Relaxed crystal structures

K3FeO2 (P42/mnm), relaxed in r2SCAN:
{"group": "P4_2/mnm", "cell": {"a": 6.086, "c": 7.188}, "sites": [["Fe", "2a", 0, 0, 0], ["K", "2b", 0, 0, 0.5], ["K", "4d", 0, 0.5, 0.25], ["O", "4f", 0.2058, 0.2058, 0]]}

Na3FeO2 (Ibam), relaxed in r2SCAN:
{"group": "Ibam", "cell": {"a": 5.284, "b": 10.506, "c": 6.086}, "sites": [["Fe", "4c", 0, 0, 0], ["Na", "4b", 0.5, 0, 0.25], ["Na", "8g", 0, 0.2407, 0.25], ["O", "8j", 0.2465, 0.1243, 0]]}

Na3LiO2 (Ibam), relaxed in r2SCAN:
{"group": "Ibam", "cell": {"a": 5.313, "b": 10.582, "c": 5.673}, "sites": [["Li", "4c", 0, 0, 0], ["Na", "4b", 0.5, 0, 0.25], ["Na", "8g", 0, 0.2434, 0.25], ["O", "8j", 0.2463, 0.1233, 0]]}

Na3LiO2 (P42/mnm), relaxed in r2SCAN:
{"group": "P4_2/mnm", "cell": {"a": 5.504, "c": 5.666}, "sites": [["Li", "2a", 0, 0, 0], ["Na", "2b", 0, 0, 0.5], ["Na", "4d", 0, 0.5, 0.25], ["O", "4f", 0.2238, 0.2238, 0]]}

YFeO2 (R-3m), relaxed in r2SCAN:
{"group": "R-3m", "cell": {"a": 3.572, "c": 16.95}, "sites": [["Fe", "3a", 0, 0, 0], ["Y", "3b", 0, 0, 0.5], ["O", "6c", 0, 0, 0.1081]]}

Na5FeO3 (Cmc21), relaxed in r2SCAN:
{"group": "Cmc2_1", "cell": {"a": 6.005, "b": 16.345, "c": 5.488}, "sites": [["Fe", "4a", 0, 0.1619, 0.9716], ["Na", "4a", 0, 0.3316, 0.5084], ["Na", "8b", 0.2524, 0.1681, 0.4821], ["Na", "8b", 0.2575, 0.0046, 0.0524], ["O", "4a", 0, 0.0811, 0.7523], ["O", "4a", 0, 0.2383, 0.2029], ["O", "4a", 0, 0.4263, 0.8141]]}

Na5FeO3 (Ama2), relaxed in r2SCAN:
{"group": "Ama2", "cell": {"a": 5.999, "b": 16.46, "c": 5.484}, "sites": [["Fe", "4b", 0.25, 0.1611, 0.976], ["Na", "4b", 0.25, 0.3338, 0.5016], ["Na", "8c", 0.5033, 0.1704, 0.4791], ["Na", "4a", 0, 0, 0.0638], ["Na", "4a", 0, 0, 0.5438], ["O", "4b", 0.25, 0.0781, 0.7672], ["O", "4b", 0.25, 0.2389, 0.2024], ["O", "4b", 0.25, 0.4247, 0.8094]]}

Na5FeO3 (Cm), relaxed in r2SCAN:
{"group": "Im", "cell": {"a": 5.902, "b": 9.818, "c": 6.132, "beta": 118.45}, "sites": [["Fe", "2a", 0.333, 0, 0.333], ["O", "2a", 0.0427, 0, 0.0184], ["O", "4b", 0.3412, 0.1528, 0.5202], ["Na", "2a", 0.2951, 0, 0.8], ["Na", "4b", 0.8944, 0.158, 0.2459], ["Na", "4b", -0.2093, 0.1689, 0.7467]]}
